Crystal record: Ga4NbVP2O16 (I-4)

Ga4NbVP2O16 was derived from GaVO4 (I-4; itself a constructed crystal) by making a 1 + 1 superlattice of V and P (001) planes, then replacing 50% of the V by Nb in an ordered pattern.

We optimised the atoms and lattice with plane-wave HSE06 in VASP, keeping the symmetry. We then ran local-orbital LDA+U (GPAW; U = 3.25 eV on V 3d) on the result. For comparison we relaxed it with r2SCAN (VASP).

Computing times, on virtual CPUs of a shared Intel Xeon server
Method | k-points | One run
HSE06 (VASP) | 2×2×2 | not given
r2SCAN (VASP) | 3×3×3 | not given
LDA+U (GPAW) | 3×3×3 | 4.6 min on 2 CPUs
revTPSS (VASP) | 3×3×3 | not given
PBEsol0 (VASP) | 2×2×2 | not given
HSE06+BSE (VASP) | 3×3×3 | not given
One run is the wall time to compute the 24-atom cell from scratch, at fixed geometry with those k-points, plus any analysis of its bands, orbitals and charges, which differs between methods. Semilocal runs correct the energies, forces and stresses of HSE06 (VASP) for a coarse k-mesh, and a single run's time leaves them out. The time of a method with +BSE in its name includes its semilocal bands and screening, but not the run whose gap it borrows.

The formation energy's elemental references include orthorhombic P. The HSE06 k-mesh is coarse, which can put its gap about 0.05 eV off.

data_Ga4NbVP2O16
_symmetry_space_group_name_H-M 'I-4'
_symmetry_Int_Tables_number 82
_cell_length_a 7.433
_cell_length_b 7.433
_cell_length_c 15.763
_cell_angle_alpha 90
_cell_angle_beta 90
_cell_angle_gamma 90
loop_
_atom_site_label
_atom_site_fract_x
_atom_site_fract_y
_atom_site_fract_z
O1 0.07 0.3438 0.1964
O2 0.4502 0.1651 0.1969
O3 0.1822 0.0748 0.0688
O4 0.17 0.067 0.5639
P1 0 0.5 0.25
P2 0.5 0 0.25
Nb1 0 0 0
V1 0 0 0.5
Ga1 0.2605 0.2549 0.1362

Nb has 4 O at 1.82 Å; V has 4 O at 1.69 Å; Ga has 4 O at 1.80 to 1.83 Å.

Method | Band gap (eV) | Formation energy (eV/atom) | Volume per atom (Å³)
HSE06 | 5.58 | −2.316 | 18.14
r2SCAN | 4.13 | −2.354 | 17.27
LDA+U | 3.95 | n/a | n/a

In HSE06 the valence edge is mainly O p; the conduction edge is mainly V d. Excitons were added by the Bethe-Salpeter equation (HSE06+BSE, in VASP), on PBEsol bands moved rigidly to the gap of HSE06. A supercell's folded zone can make an indirect gap and its exciton count as direct. In tests, such excitons' binding energies lay up to 35% above those of published calculations. The ions are held still. In a polar crystal their screening weakens the real binding, at times severalfold if it is well under 1 eV. HSE06's gap is often 1 to 3 eV too narrow in a wide-gap crystal, and about 1 eV in a thin film, which puts the excitons too low by as much, and an index up to 15% too high. In HSE06+BSE, the lowest direct exciton's binding energy is 3.01 eV and the lowest bright exciton's energy is 4.51 eV. The binding energy counts from the smallest direct gap, and that exciton is dark or weak.

At 0 K, the machine-learned potential PET-OMAD-S finds no imaginary vibration at the zone centre.